Relaxed surfaces of NiPt2Si6 (Immm)

Miller indices refer to the conventional cell with roughly a = 4.0 Å, b = 12.0 Å, c = 5.7 Å. A slab's termination, or an adsorbate's site, needn't be the most stable one. Unless it was free, the lattice is the bulk crystal's, which may come from another functional.

A (010) slab (3 Ni, 6 Pt and 18 Si atoms), relaxed in r2SCAN:
27
Lattice="4.0137 0 0 0 5.6207 0 0 0 30.1286" pbc="T T F"
Si 2.007 1.547 7.129
Si 2.007 4.073 7.129
Pt 0 0 7.22
Si 0 1.531 9.05
Si 0 4.09 9.05
Ni 2.007 2.81 9.163
Pt 0 0 11.035
Si 2.007 1.461 10.997
Si 2.007 4.16 10.997
Pt 2.007 2.81 13.112
Si 0 1.349 13.155
Si 0 4.272 13.155
Ni 0 0 15.064
Si 2.007 1.284 15.064
Si 2.007 4.336 15.064
Si 0 1.349 16.974
Pt 2.007 2.81 17.017
Si 0 4.272 16.974
Pt 0 0 19.094
Si 2.007 1.461 19.131
Si 2.007 4.16 19.131
Ni 2.007 2.81 20.966
Si 0 1.531 21.078
Si 0 4.09 21.078
Pt 0 0 22.908
Si 2.007 1.547 23
Si 2.007 4.073 23

A (101) slab (4 Ni, 8 Pt and 24 Si atoms), relaxed in r2SCAN:
36
Lattice="6.9067 0 0 -3.4533 5.9853 0 0 0 25.793" pbc="T T F"
Si 6.669 0 7.32
Si 3.395 1.905 7.324
Si -0.058 4.08 7.324
Ni 4.466 0 8.096
Pt 1.046 1.992 8.05
Pt 4.499 3.993 8.05
Si 5.594 1.9 8.762
Si 2.141 4.085 8.762
Si 2.273 0 8.868
Si 4.409 0 10.398
Si 1.117 1.909 10.473
Si -2.336 4.077 10.473
Ni 2.201 0 11.257
Pt 5.676 1.973 11.26
Pt 2.223 4.012 11.26
Si 3.317 1.903 12.05
Si -0.137 4.083 12.05
Si 0.007 0 12.164
Si 2.144 0 13.629
Si 5.741 1.903 13.743
Si 2.288 4.083 13.743
Ni 6.857 0 14.536
Pt 3.382 1.973 14.533
Pt -0.072 4.012 14.533
Si 1.034 1.909 15.32
Si 4.487 4.077 15.32
Si 4.648 0 15.395
Si 6.785 0 16.925
Si 3.463 1.9 17.031
Si 0.01 4.085 17.031
Ni 4.592 0 17.697
Pt 1.105 1.992 17.743
Pt 4.559 3.993 17.743
Si 2.389 0 18.473
Si 5.663 1.905 18.469
Si 2.209 4.08 18.469

A (031) slab (4 Ni, 8 Pt and 24 Si atoms), relaxed in r2SCAN:
36
Lattice="4.0137 0 0 2.0068 10.3396 0 0 0 25.8252" pbc="T T F"
Si 4.014 0.099 7.335
Si 4.014 6.89 7.322
Si 2.007 3.357 7.376
Ni 2.007 1.162 8.054
Pt 4.014 4.569 8.109
Pt 2.007 8.074 8.078
Si 4.014 2.186 8.761
Si 4.014 9.323 8.77
Si 2.007 5.741 8.915
Si 2.007 1.159 10.343
Si 4.014 4.688 10.539
Si 2.007 7.958 10.506
Pt 4.014 2.308 11.268
Ni 2.007 5.751 11.259
Pt 4.014 9.186 11.299
Si 4.014 6.8 12.03
Si 2.007 3.545 12.059
Si 0 0 12.23
Si 2.007 5.756 13.595
Si 4.014 2.211 13.766
Si 4.014 9.296 13.795
Pt 4.014 6.91 14.526
Ni 4.014 0.006 14.566
Pt 2.007 3.448 14.557
Si 2.007 1.069 15.286
Si 2.007 8.138 15.319
Si 4.014 4.598 15.482
Si 4.014 0.015 16.91
Si 2.007 3.571 17.064
Si 4.014 6.773 17.055
Pt 2.007 1.187 17.716
Pt 2.007 8.022 17.747
Ni 4.014 4.595 17.771
Si 4.014 2.399 18.449
Si 2.007 5.658 18.491
Si 4.014 9.206 18.504

A (051) slab (5 Ni, 10 Pt and 30 Si atoms), relaxed in r2SCAN:
45
Lattice="4.0137 0 0 2.0068 15.2734 0 0 0 25.4751" pbc="T T F"
Si 4.014 2.152 7.248
Pt 2.007 3.471 7.844
Si 4.014 14.1 7.855
Ni 4.014 0.035 8.325
Si 4.014 4.826 8.286
Si 2.007 10.566 8.591
Si 2.007 1.216 8.768
Pt 4.014 11.904 9.062
Si 4.014 7.06 9.252
Si 2.007 13.306 9.456
Pt 2.007 8.445 9.832
Si 2.007 4.039 10.108
Si 4.014 9.802 10.418
Si 4.014 0.484 10.559
Ni 4.014 5.16 10.696
Si 2.007 6.366 11.111
Pt 2.007 1.809 11.208
Si 4.014 12.304 11.467
Si 4.014 3.157 11.802
Pt 2.007 13.67 11.951
Si 2.007 9.132 12.216
Si 4.014 14.998 12.577
Ni 4.014 10.342 12.738
Si 4.014 5.687 12.899
Si 2.007 11.553 13.259
Pt 2.007 7.015 13.525
Si 2.007 2.254 13.673
Si 4.014 8.38 14.009
Pt 4.014 3.603 14.267
Si 2.007 14.318 14.364
Ni 2.007 0.251 14.779
Si 2.007 4.927 14.916
Si 4.014 10.883 15.057
Si 4.014 1.373 15.367
Pt 2.007 12.24 15.643
Si 2.007 7.379 16.019
Si 4.014 13.625 16.223
Pt 4.014 8.781 16.413
Si 4.014 4.195 16.707
Si 2.007 10.118 16.884
Ni 2.007 5.376 17.15
Si 2.007 0.585 17.189
Pt 4.014 1.94 17.631
Si 4.014 6.585 17.621
Si 2.007 3.259 18.227
